Relaxed structures from a DFT study of an O vacancy near the interface of SiO2 on Si3N4

They can include metastable forms and reference structures, such as a clean host or a free molecule. Learned potentials proposed many of the starting structures, and made any amorphous part.

A periodic cell (H11N81O74Si97, charge +1, net moment 1 μB), relaxed in HSE06:
263
Lattice="11.3 0 0 0 11.3 0 0.0291 0.0511 25.4063" pbc="T T T"
Si 6.865 8.656 0.243
O 6.3 10.174 0.151
O 9.068 5.85 0.309
N 1.786 6.497 0.35
Si 3.211 9.751 0.331
O 10.487 10.606 0.321
N 10.702 7.885 0.398
Si 9.614 2.263 0.705
O 5.005 5.934 0.765
N 4.191 8.384 0.812
O 11.061 2.966 0.949
N 1.669 9.284 0.888
Si 1.133 2.045 1.066
Si 6.132 4.806 1.063
N 3.77 11.163 1.109
N 8.278 3.107 1.292
Si 3.473 3.848 1.32
Si 5.5 10.926 1.302
Si 10.012 6.615 1.387
N 6.256 1.053 1.634
O 2.547 2.558 1.657
N 5.085 3.527 1.708
N 9.25 0.884 1.83
N 6.63 7.985 1.821
Si 10.61 11.141 1.886
N 11.206 5.521 2.001
Si 1.523 6.15 1.974
Si 7.761 1.612 2.089
N 0.665 0.897 2.216
N 2.713 4.976 2.337
N 7.113 5.299 2.404
Si 5.031 8.428 2.379
Si 1.296 9.205 2.586
Si 5.505 2.177 2.728
Si 8.026 3.91 2.805
N 10.972 9.781 2.849
N 5.197 10.065 2.812
Si 7.389 6.934 2.945
N 9.145 7.106 2.877
H 10.26 9.066 2.948
Si 3.748 11.032 2.902
N 1.466 7.554 3.085
N 7.061 2.57 3.418
Si 10.973 4.621 3.453
H 3.612 6.898 3.46
N 2.373 10.193 3.523
N 4.295 1.281 3.639
N 0.87 3.425 3.731
N 9.485 3.847 3.735
N 4.401 7.486 3.68
Si 0.697 1.695 3.837
Si 2.373 4.241 3.846
H 9.718 1.871 4.114
N 10.455 1.278 4.46
Si 9.642 6.714 4.523
N 11.148 5.995 4.64
N 6.812 7.376 4.572
N 2.403 5.666 4.732
Si 1.33 6.916 4.729
N 1.946 1.139 4.911
N 3.416 3.522 4.996
Si 3.51 1.86 5.115
N 8.423 5.549 5.098
Si 1.877 10.715 5.112
H 7.398 2.459 5.213
Si 5.23 7.198 5.156
Si 9.016 4.015 5.457
N 0.309 10.406 5.684
Si 10.268 0.302 5.794
N 9.248 7.772 5.838
Si 7.771 6.84 5.914
N 8.048 2.706 5.968
Si 3.293 4.982 5.962
N 4.855 5.654 6.017
N 1.841 7.684 6.221
N 3.05 10.131 6.252
N 8.906 10.67 6.286
H 10.823 5 6.384
H 5.532 10.656 6.437
N 5.045 8.26 6.555
N 4.157 1.522 6.694
N 10.15 4.297 6.663
Si 3.338 8.509 6.804
Si 9.276 9.069 6.896
Si 4.259 11.119 6.982
N 10.71 0.832 7.338
N 2.268 5.151 7.377
Si 5.779 5.256 7.428
N 6.987 6.541 7.389
Si 0.333 10.62 7.392
Si 7.452 2.473 7.559
N 6.046 3.527 7.658
Si 1.816 6.775 7.747
N 7.676 9.145 7.744
Si 6.309 8.119 7.85
Si 7.965 10.879 7.76
N 6.779 0.852 7.93
N 10.74 9.263 7.96
Si 4.661 2.531 8.098
N 1.605 0.184 8.166
Si 10.235 3.773 8.249
N 0.568 3.135 8.279
N 3.15 7.675 8.333
Si 0.51 1.473 8.435
N 8.909 2.693 8.521
Si 1.941 4.042 8.632
N 4.193 10.826 8.71
N 4.892 5.525 8.847
N 3.246 3.064 8.894
N 0.572 6.931 8.95
Si 5.643 0.352 9.244
N 8.855 11.145 9.208
Si 0.222 8.582 9.31
Si 4.281 6.993 9.441
Si 2.573 10.941 9.447
N 5.599 8.126 9.467
Si 9.384 1.442 9.606
N 10.206 4.837 9.592
H 5.269 4.965 9.602
N 5.074 1.839 9.72
N 1.671 9.524 9.889
N 11.067 1.256 10.003
H 9.352 4.83 10.128
N 1.694 4.807 10.168
Si 0.233 5.714 10.202
N 6.438 10.632 10.32
Si 3.537 2.262 10.42
N 2.389 0.958 10.688
Si 8.026 11.155 10.693
Si 5.844 9.116 10.845
N 10.884 8.655 10.904
N 8.414 1.55 11.005
N 3.845 6.461 11.038
H 8.783 7.005 11.024
Si 0.635 0.832 11.397
Si 2.909 4.986 11.356
Si 1.148 9.185 11.483
N 3.621 3.423 11.733
N 11.151 6.219 11.84
Si 9.954 7.499 11.76
O 7.017 8.707 11.931
N 4.444 9.15 11.92
Si 3.74 7.609 12.315
N 0.918 10.648 12.307
N 8.674 10.727 12.254
N 2.015 7.984 12.422
Si 9.055 1.136 12.512
N 10.753 1.55 12.643
O 2.213 5.377 12.788
Si 1.131 6.575 12.935
O 5.515 4.664 12.994
Si 7.422 9.883 13.013
N 6.074 11.021 13.076
Si 4.443 3.453 13.292
N 9.575 8.11 13.316
Si 4.577 10.217 13.318
H 10.123 8.938 13.519
O 3.223 11.086 13.558
O 8.031 1.614 13.716
O 5.363 2.189 13.673
N 4.637 7.021 13.75
Si 1.657 10.712 13.835
Si 5.959 5.904 13.928
O 7.421 6.663 13.89
Si 6.497 1.107 13.987
Si 11.238 1.781 14.259
O 0.915 3.065 14.453
O 0.81 6.827 14.522
Si 8.389 7.843 14.513
O 3.449 3.601 14.625
O 0.876 0.518 14.699
O 1.465 9.384 14.712
N 7.557 9.355 14.664
N 4.82 9.518 14.897
Si 4.495 7.891 15.229
O 6.134 5.127 15.359
O 6.427 0.474 15.506
Si 2.133 3.224 15.516
Si 1.513 7.963 15.454
Si 6.273 10.126 15.608
O 3.035 7.586 15.821
O 9.119 7.574 15.938
O 5.613 7.394 16.324
O 2.339 1.812 16.354
O 1.542 4.326 16.602
Si 6.266 5.962 16.727
O 10.372 5.512 16.946
O 0.835 8.135 16.909
O 8.906 1.891 17.063
O 6.118 9.888 17.225
Si 9.253 6.65 17.253
O 7.744 6.047 17.392
O 0.07 0.826 17.525
Si 1.71 0.797 17.473
O 1.988 10.488 17.503
Si 0.288 4.663 17.589
O 5.363 5.164 17.769
Si 10.272 1.867 17.942
O 10.916 3.283 18.143
Si 1.244 9.153 18.111
Si 7.863 1.853 18.298
O 4.604 2.821 18.402
O 6.969 0.607 18.523
O 7.168 3.249 18.562
O 9.669 7.407 18.644
Si 5.859 10.734 18.567
O 11.112 9.597 18.735
O 4.465 0.21 18.77
O 2.268 1.456 18.845
Si 5.698 3.956 18.753
O 0.731 5.379 18.951
Si 3.833 1.638 19.198
O 2.142 8.377 19.228
O 9.258 1.482 19.345
Si 9.995 8.735 19.53
O 8.584 9.493 19.714
O 6.077 9.868 19.913
O 5.754 4.632 20.2
O 3.893 6.586 20.246
Si 0.842 5.087 20.543
Si 2.588 7.512 20.541
O 3.963 2.129 20.724
O 1.914 3.879 20.692
Si 7.429 9.844 20.799
Si 9.132 0.989 21.043
Si 4.883 5.639 21.127
O 1.417 6.507 21.08
O 10.594 8.684 21.052
O 7.788 0.107 21.244
O 10.73 4.635 21.253
O 10.354 11.334 21.407
Si 3.164 3.281 21.54
O 9.106 2.459 21.675
O 2.979 8.523 21.75
O 4.043 4.561 22.006
O 5.863 6.573 21.969
O 7.298 8.796 22.019
Si 10.877 9.928 22.088
O 1.145 10.248 22.309
Si 10.073 3.608 22.359
O 2.628 2.494 22.811
Si 6.843 7.465 22.889
O 11.265 2.724 22.965
Si 2.222 9.238 22.981
O 8.125 6.555 23.287
O 9.218 4.302 23.537
O 10.132 9.556 23.462
Si 1.379 2.975 23.687
O 1.433 4.651 23.743
O 1.286 8.19 23.794
O 3.666 6.57 24.004
O 3.217 9.884 24.085
Si 8.331 5.371 24.395
N 6.104 7.826 24.383
Si 2.528 5.532 24.587
H 9.527 1.851 24.729
O 1.455 1.913 24.9
O 6.925 4.788 24.99
Si 4.703 7.188 25.13
Si 9.952 9.298 25.062
O 3.332 4.257 25.178
O 8.429 8.908 25.292
Si 1.068 8.017 25.387

A periodic cell (H11N81O74Si97), relaxed in HSE06:
263
Lattice="11.3 0 0 0 11.3 0 0.0291 0.0511 25.4063" pbc="T T T"
Si 1.007 7.945 0.01
O 6.286 10.145 0.14
Si 6.839 8.618 0.229
O 9.029 5.869 0.332
Si 3.198 9.71 0.296
N 1.77 6.485 0.381
O 10.455 10.589 0.372
N 10.682 7.885 0.458
Si 9.622 2.264 0.751
O 4.981 5.917 0.812
N 4.178 8.361 0.828
N 1.66 9.274 0.895
O 11.064 2.971 1.004
Si 1.133 2.042 1.088
Si 6.12 4.801 1.112
N 3.766 11.134 1.079
N 8.285 3.103 1.342
Si 3.468 3.841 1.35
Si 5.5 10.918 1.286
Si 9.993 6.606 1.412
N 6.266 1.04 1.649
O 2.545 2.548 1.693
N 5.08 3.518 1.749
N 6.62 7.965 1.828
N 9.262 0.887 1.891
Si 10.613 11.135 1.926
N 11.196 5.523 2.04
Si 1.518 6.147 2.003
Si 7.767 1.603 2.128
N 0.668 0.899 2.252
N 2.708 4.972 2.366
Si 5.028 8.423 2.384
N 7.107 5.291 2.458
Si 1.306 9.208 2.602
Si 5.514 2.163 2.749
N 5.196 10.064 2.801
Si 8.026 3.9 2.853
N 9.146 7.108 2.908
H 10.28 9.053 2.95
N 10.985 9.78 2.895
Si 3.748 11.028 2.888
Si 7.394 6.937 2.963
N 1.486 7.559 3.107
N 7.064 2.551 3.464
Si 10.978 4.632 3.497
H 3.638 6.903 3.52
N 2.383 10.2 3.544
N 4.303 1.27 3.646
N 4.42 7.507 3.722
N 0.879 3.441 3.783
N 9.487 3.859 3.787
Si 0.717 1.707 3.872
Si 2.386 4.252 3.882
H 9.741 1.879 4.177
N 10.486 1.298 4.528
Si 9.667 6.748 4.553
N 6.847 7.401 4.592
N 11.172 6.023 4.679
N 2.434 5.681 4.761
Si 1.365 6.936 4.755
N 1.981 1.163 4.938
N 3.454 3.54 5.015
Si 3.55 1.874 5.13
Si 1.921 10.74 5.144
N 8.462 5.581 5.159
Si 5.274 7.234 5.188
H 7.457 2.424 5.341
Si 9.042 4.04 5.509
N 0.362 10.451 5.747
Si 10.319 0.353 5.886
Si 7.808 6.885 5.941
N 9.271 7.837 5.858
Si 3.349 5.007 5.979
N 4.909 5.686 6.044
N 8.128 2.708 6.061
N 1.904 7.721 6.235
N 3.124 10.177 6.275
H 5.64 10.708 6.419
N 8.966 10.734 6.426
H 10.833 5.034 6.455
N 5.121 8.308 6.588
N 4.242 1.553 6.701
N 10.17 4.315 6.717
Si 3.405 8.551 6.821
Si 9.322 9.114 6.951
Si 4.371 11.148 6.986
N 10.773 0.865 7.433
N 2.331 5.189 7.395
N 7.045 6.6 7.423
Si 5.849 5.298 7.453
Si 0.401 10.665 7.452
Si 7.547 2.493 7.67
N 6.133 3.567 7.693
Si 1.881 6.813 7.763
Si 6.39 8.18 7.905
N 7.781 9.198 7.893
N 6.888 0.875 8.018
N 10.785 9.313 8.004
Si 8.116 10.939 7.972
Si 4.734 2.574 8.101
N 1.675 0.226 8.227
N 0.621 3.169 8.284
Si 10.285 3.791 8.302
N 3.217 7.714 8.344
Si 0.572 1.514 8.524
Si 1.99 4.073 8.636
N 8.979 2.714 8.689
N 4.313 10.849 8.718
N 3.307 3.098 8.894
N 4.966 5.575 8.867
N 0.623 6.971 8.949
Si 5.741 0.396 9.303
Si 0.274 8.613 9.327
Si 4.348 7.041 9.457
N 5.668 8.185 9.508
Si 2.688 10.936 9.452
N 8.923 11.305 9.486
N 10.238 4.892 9.607
H 5.318 5.008 9.627
N 5.171 1.903 9.72
Si 9.525 1.579 9.912
N 1.745 9.532 9.893
H 9.378 4.898 10.132
N 11.233 1.394 10.155
N 1.702 4.842 10.155
Si 0.258 5.771 10.203
Si 3.644 2.307 10.417
N 6.524 10.74 10.453
N 2.603 0.932 10.691
N 10.916 8.69 10.91
Si 5.92 9.176 10.894
Si 8.104 0.023 10.981
N 3.868 6.463 11.017
H 8.787 7.08 11.035
Si 2.909 5.022 11.331
N 8.692 1.686 11.406
Si 0.971 0.948 11.464
Si 1.186 9.209 11.478
N 3.624 3.481 11.706
N 11.149 6.271 11.835
Si 9.954 7.563 11.784
N 4.491 9.08 11.914
O 7.085 8.789 11.99
Si 3.764 7.564 12.315
N 0.933 10.674 12.274
N 2.047 8.005 12.427
N 8.588 10.889 12.599
O 2.206 5.421 12.752
Si 1.126 6.612 12.929
O 5.624 4.579 12.983
Si 8.807 1.278 13.097
N 5.948 10.986 13.134
Si 7.329 9.934 13.157
Si 4.4 3.519 13.28
N 9.541 8.174 13.341
Si 4.537 10.085 13.336
O 3.233 10.989 13.499
H 10.137 8.953 13.6
Si 0.377 1.819 13.654
O 4.928 2.065 13.685
N 4.628 6.914 13.741
Si 1.685 10.671 13.797
O 7.494 1.801 13.893
Si 6.008 5.852 13.917
O 7.426 6.691 13.867
Si 6.09 1.064 14.116
O 1.044 3.175 14.221
N 10.044 1.704 14.258
O 1.092 0.64 14.535
O 0.73 6.857 14.489
Si 8.336 7.895 14.535
O 3.486 3.897 14.597
O 1.386 9.392 14.696
N 7.418 9.347 14.758
N 4.702 9.376 14.909
Si 4.414 7.747 15.236
O 6.243 5.082 15.331
Si 2.162 3.375 15.392
Si 1.429 7.971 15.456
O 6.038 0.385 15.597
Si 6.082 10.034 15.706
O 2.929 7.489 15.787
O 9.04 7.738 15.974
Si 10.06 1.928 16.063
O 2.422 1.967 16.186
O 5.526 7.274 16.334
O 10.353 3.469 16.424
O 1.493 4.444 16.442
Si 6.297 5.891 16.723
O 8.687 1.546 16.837
O 11.274 1.158 16.853
O 10.488 5.894 16.898
O 0.745 8.238 16.881
Si 11.314 4.546 17.145
Si 1.552 0.979 17.195
Si 9.228 6.805 17.274
O 5.955 9.772 17.303
O 7.768 6.084 17.378
O 1.773 10.648 17.366
O 5.423 5.03 17.72
Si 1.137 9.302 18.052
Si 7.973 1.69 18.296
O 4.613 2.74 18.386
O 6.846 0.58 18.46
O 7.231 3.134 18.471
O 2.13 1.557 18.612
Si 5.748 10.734 18.597
O 4.304 0.146 18.739
Si 5.774 3.818 18.71
O 9.583 7.515 18.692
O 11.021 9.706 18.736
O 0.159 4.432 18.751
Si 3.685 1.606 19.075
O 2.094 8.49 19.116
O 9.028 1.392 19.493
Si 9.92 8.846 19.561
O 8.494 9.557 19.776
O 5.961 9.886 19.965
O 5.736 4.579 20.138
O 3.787 6.537 20.134
Si 0.573 4.805 20.272
Si 2.408 7.406 20.313
O 1.165 6.332 20.387
O 3.748 2.037 20.63
O 1.746 3.771 20.65
Si 7.312 9.85 20.854
Si 4.798 5.584 21.009
Si 8.961 0.973 21.067
O 10.552 8.738 21.063
O 10.578 4.546 21.247
O 7.651 0.049 21.422
O 10.226 0.056 21.504
Si 3.028 3.22 21.454
O 2.659 8.262 21.684
O 8.958 2.398 21.837
O 3.918 4.515 21.859
O 5.732 6.513 21.938
O 7.194 8.716 22.009
Si 10.804 9.974 22.118
Si 9.972 3.539 22.393
O 1.091 10.229 22.352
O 2.572 2.496 22.8
Si 6.743 7.386 22.854
Si 2.109 9.115 22.94
O 11.21 2.707 22.998
O 8.026 6.477 23.27
O 10.103 9.537 23.506
O 9.211 4.282 23.619
Si 1.331 2.966 23.686
O 1.395 4.639 23.783
O 1.179 8.117 23.817
O 3.636 6.534 24.031
O 3.17 9.725 24.037
Si 8.295 5.35 24.42
N 6.064 7.776 24.385
Si 2.495 5.505 24.614
H 9.538 1.833 24.784
O 1.44 1.92 24.923
O 6.903 4.763 25.048
Si 9.926 9.284 25.093
O 3.316 4.242 25.211
Si 4.674 7.152 25.151
O 8.408 8.868 25.316

A periodic cell (H11N81O74Si97), relaxed in HSE06:
263
Lattice="11.3 0 0 0 11.3 0 0.0291 0.0511 25.4063" pbc="T T T"
Si 1.02 7.929 0
O 6.285 10.14 0.157
Si 6.852 8.621 0.253
Si 3.201 9.708 0.317
O 9.011 5.875 0.362
N 1.773 6.466 0.372
O 10.479 10.584 0.351
N 10.695 7.867 0.453
Si 9.611 2.246 0.719
O 4.991 5.91 0.801
N 4.18 8.354 0.828
N 1.661 9.256 0.894
O 11.06 2.943 0.966
Si 1.135 2.026 1.08
Si 6.121 4.786 1.094
N 3.758 11.129 1.099
N 8.279 3.089 1.32
Si 3.465 3.83 1.349
Si 5.49 10.903 1.301
Si 9.992 6.605 1.422
N 6.251 1.028 1.646
O 2.537 2.543 1.702
N 5.076 3.507 1.741
N 6.614 7.96 1.841
N 9.247 0.867 1.856
Si 10.605 11.125 1.908
N 11.188 5.505 2.029
Si 1.508 6.13 1.993
Si 7.757 1.59 2.105
N 0.659 0.883 2.237
N 2.703 4.962 2.361
N 7.098 5.277 2.444
Si 5.018 8.409 2.388
Si 1.288 9.188 2.593
Si 5.5 2.15 2.744
Si 8.017 3.887 2.829
N 5.183 10.048 2.816
N 9.132 7.099 2.912
N 10.969 9.768 2.876
Si 3.734 11.012 2.899
Si 7.377 6.917 2.967
H 10.258 9.05 2.956
N 1.457 7.539 3.1
N 7.056 2.54 3.439
Si 10.96 4.615 3.482
H 3.606 6.88 3.481
N 2.363 10.179 3.535
N 4.286 1.259 3.648
N 4.388 7.477 3.7
N 0.856 3.42 3.761
N 9.471 3.843 3.767
Si 0.689 1.689 3.851
Si 2.361 4.232 3.868
H 9.713 1.875 4.134
N 10.449 1.28 4.482
Si 9.634 6.714 4.551
N 6.803 7.371 4.593
N 11.139 5.993 4.667
Si 1.323 6.911 4.744
N 2.392 5.658 4.751
N 1.941 1.135 4.921
N 3.411 3.515 5.013
Si 3.505 1.852 5.122
N 8.418 5.551 5.134
Si 1.869 10.712 5.122
H 7.403 2.449 5.236
Si 5.221 7.196 5.173
Si 9.01 4.018 5.485
N 0.304 10.418 5.709
Si 10.264 0.316 5.821
Si 7.763 6.846 5.936
N 9.24 7.78 5.86
N 8.048 2.704 5.992
Si 3.285 4.979 5.979
N 4.846 5.656 6.035
N 1.836 7.687 6.232
N 3.041 10.136 6.269
N 8.902 10.683 6.309
H 10.818 5.002 6.407
H 5.524 10.654 6.464
N 5.04 8.265 6.567
N 4.156 1.522 6.701
N 10.146 4.299 6.689
Si 3.332 8.513 6.816
Si 9.273 9.081 6.915
Si 4.25 11.122 7
N 10.706 0.847 7.367
N 2.256 5.157 7.39
Si 5.772 5.264 7.445
N 6.979 6.55 7.41
Si 0.332 10.637 7.415
Si 7.447 2.481 7.581
N 6.041 3.535 7.668
Si 1.809 6.782 7.762
N 7.675 9.158 7.765
Si 7.965 10.893 7.783
N 6.774 0.862 7.942
Si 6.305 8.131 7.864
N 10.736 9.278 7.979
Si 4.654 2.537 8.102
N 1.599 0.206 8.191
N 0.556 3.147 8.312
Si 10.227 3.788 8.279
N 3.146 7.681 8.343
Si 0.499 1.486 8.475
N 8.899 2.712 8.552
Si 1.933 4.053 8.649
N 4.184 10.839 8.727
N 3.239 3.07 8.892
N 4.885 5.532 8.862
N 0.567 6.945 8.964
N 8.853 11.173 9.229
Si 5.637 0.363 9.255
Si 0.223 8.598 9.326
Si 4.28 7.005 9.453
N 5.596 8.139 9.474
Si 2.567 10.964 9.473
Si 9.376 1.468 9.645
N 10.201 4.856 9.618
H 5.254 4.972 9.62
N 5.071 1.852 9.723
N 1.673 9.54 9.895
N 11.059 1.28 10.052
H 9.342 4.87 10.145
N 1.692 4.825 10.179
Si 0.231 5.734 10.225
N 6.44 10.642 10.319
Si 3.539 2.284 10.428
N 2.384 0.988 10.707
Si 8.021 11.174 10.711
N 10.889 8.676 10.918
Si 5.846 9.127 10.854
N 8.411 1.569 11.044
N 3.852 6.478 11.045
H 8.785 7.034 11.059
Si 2.912 5.011 11.361
Si 0.625 0.854 11.454
Si 1.159 9.2 11.492
N 3.658 3.466 11.711
Si 9.959 7.529 11.79
N 11.151 6.242 11.861
O 7.024 8.724 11.932
N 4.453 9.158 11.926
Si 3.753 7.619 12.328
N 0.944 10.659 12.322
N 8.679 10.73 12.254
N 2.026 7.99 12.4
Si 9.055 1.131 12.548
N 10.738 1.531 12.74
O 2.213 5.395 12.789
O 5.595 4.721 12.933
Si 1.143 6.601 12.948
Si 7.413 9.913 13.014
N 6.077 11.048 13.052
Si 4.518 3.514 13.246
N 9.598 8.154 13.34
Si 4.602 10.225 13.325
H 10.163 8.973 13.535
O 3.279 11.14 13.522
O 5.42 2.238 13.607
O 8.047 1.592 13.765
N 4.652 7.027 13.756
Si 1.735 10.724 13.829
Si 6.007 5.939 13.917
O 7.454 6.736 13.913
Si 6.489 1.12 13.994
Si 11.294 1.763 14.349
O 1.024 3.029 14.354
O 0.847 6.874 14.53
Si 8.4 7.936 14.538
O 3.537 3.696 14.561
O 0.949 0.49 14.713
O 1.631 9.377 14.672
N 7.544 9.425 14.658
N 4.826 9.512 14.901
O 6.202 5.122 15.316
Si 4.524 7.878 15.254
Si 2.22 3.282 15.434
O 6.345 0.499 15.497
Si 1.569 7.993 15.478
Si 6.256 10.157 15.638
O 3.073 7.558 15.87
O 9.109 7.806 15.981
O 2.468 1.893 16.277
O 5.671 7.366 16.31
Si 10.296 1.941 16.481
O 1.611 4.42 16.464
Si 6.379 5.94 16.697
O 10.46 3.487 16.879
O 10.621 5.947 16.86
O 0.848 8.285 16.88
O 8.818 1.539 16.996
Si 9.332 6.826 17.243
O 6.128 9.902 17.241
O 0.119 1.137 17.342
Si 0.19 4.652 17.261
O 7.886 6.067 17.291
Si 1.716 0.951 17.411
O 1.952 10.625 17.507
O 5.545 5.11 17.758
Si 1.24 9.282 18.106
Si 8.068 1.749 18.418
O 4.755 2.789 18.421
O 7.352 3.207 18.537
O 6.936 0.649 18.574
Si 5.881 10.761 18.598
Si 5.892 3.891 18.744
O 9.648 7.519 18.683
O 4.445 0.177 18.776
O 2.325 1.589 18.769
O 0.416 4.718 18.846
O 11.113 9.691 18.76
Si 3.886 1.646 19.165
O 2.151 8.428 19.169
O 9.115 1.451 19.611
Si 9.996 8.84 19.569
O 8.584 9.574 19.796
O 6.066 9.847 19.927
O 5.824 4.621 20.182
O 3.859 6.539 20.187
Si 0.711 4.868 20.419
Si 2.507 7.428 20.416
O 3.964 2.094 20.713
O 1.865 3.784 20.727
O 1.279 6.378 20.676
Si 7.388 9.848 20.863
Si 4.877 5.601 21.061
O 10.616 8.726 21.076
Si 9.006 0.981 21.16
O 10.663 4.528 21.294
O 7.689 0.047 21.453
Si 3.156 3.232 21.523
O 10.26 0.048 21.576
O 2.808 8.352 21.724
O 8.988 2.398 21.946
O 4.027 4.534 21.941
O 5.797 6.547 21.97
O 7.266 8.727 22.03
Si 10.843 9.953 22.144
Si 10.037 3.535 22.445
O 1.124 10.235 22.378
O 2.663 2.475 22.838
Si 6.805 7.409 22.883
O 11.274 2.678 23.015
Si 2.165 9.147 22.968
O 8.079 6.485 23.293
O 10.125 9.484 23.512
Si 1.397 2.944 23.693
O 9.286 4.301 23.664
O 1.439 4.622 23.761
O 1.235 8.117 23.811
O 3.657 6.536 24.03
O 3.202 9.767 24.067
Si 8.319 5.348 24.436
N 6.096 7.781 24.401
Si 2.52 5.501 24.607
H 9.515 1.817 24.752
O 1.486 1.897 24.927
O 6.914 4.753 25.032
Si 4.695 7.155 25.148
Si 9.942 9.27 25.1
O 3.33 4.233 25.21
O 8.422 8.882 25.353
